Relaxed crystal structures

InMoO3 (R3c), relaxed in r2SCAN+U:
{"group": "R3c", "cell": {"a": 5.485, "c": 14.364}, "sites": [["In", "6a", 0, 0, 0.29], ["Mo", "6a", 0, 0, 0.0008], ["O", "18b", 0.0414, 0.3662, 0.0692]]}

InMoO3 (R-3), relaxed in r2SCAN+U:
{"group": "R-3", "cell": {"a": 5.415, "c": 14.758}, "sites": [["In", "6c", 0, 0, 0.3586], ["Mo", "6c", 0, 0, 0.1535], ["O", "18f", 0.3011, 0.005, 0.2496]]}

InMoO3 (R-3), relaxed in HSE06:
{"group": "R-3", "cell": {"a": 5.318, "c": 14.999}, "sites": [["In", "6c", 0, 0, 0.3577], ["Mo", "6c", 0, 0, 0.156], ["O", "18f", 0.3048, 0.0083, 0.2495]]}

WMo2O6 (P-31m), relaxed in r2SCAN+U:
{"group": "P-31m", "cell": {"a": 5.079, "c": 4.543}, "sites": [["W", "1a", 0, 0, 0], ["Mo", "2d", "1/3", "2/3", 0.5], ["O", "6k", 0.3118, 0, 0.2404]]}

WMo2O6 (P-31m), relaxed in HSE06:
{"group": "P-31m", "cell": {"a": 4.892, "c": 4.7}, "sites": [["W", "1a", 0, 0, 0], ["Mo", "2d", "1/3", "2/3", 0.5], ["O", "6k", 0.3159, 0, 0.2389]]}

SnMo2O6 (P21/c), relaxed in r2SCAN+U:
{"group": "P2_1/c", "cell": {"a": 4.691, "b": 4.7, "c": 10.64, "beta": 115.28}, "sites": [["Sn", "2a", 0, 0, 0], ["Mo", "4e", 0.3314, 0.0028, 0.3333], ["O", "4e", 0.0346, 0.7007, 0.3331], ["O", "4e", 0.3058, 0.193, 0.498], ["O", "4e", 0.3654, 0.6937, 0.6684]]}

WMo2O6 (Pbcn), relaxed in r2SCAN+U:
{"group": "Pbcn", "cell": {"a": 4.63, "b": 17.421, "c": 5.223}, "sites": [["W", "4c", 0, 0.3818, 0.25], ["Mo", "4c", 0, 0.0474, 0.25], ["Mo", "4c", 0, 0.7163, 0.25], ["O", "8d", 0.2778, 0.1249, 0.4408], ["O", "8d", 0.2513, 0.4564, 0.4029], ["O", "8d", 0.273, 0.8004, 0.4049]]}

WMo2O6 (P321), relaxed in r2SCAN+U:
{"group": "P321", "cell": {"a": 8.887, "c": 4.68}, "sites": [["W", "1a", 0, 0, 0], ["W", "2d", "1/3", "2/3", 0.5096], ["Mo", "3e", 0.3565, 0, 0], ["Mo", "3f", 0.6911, 0, 0.5], ["O", "6g", 0.2089, 0.0923, 0.2242], ["O", "6g", 0.4168, 0.5431, 0.7387], ["O", "6g", 0.217, 0.4584, 0.2827]]}
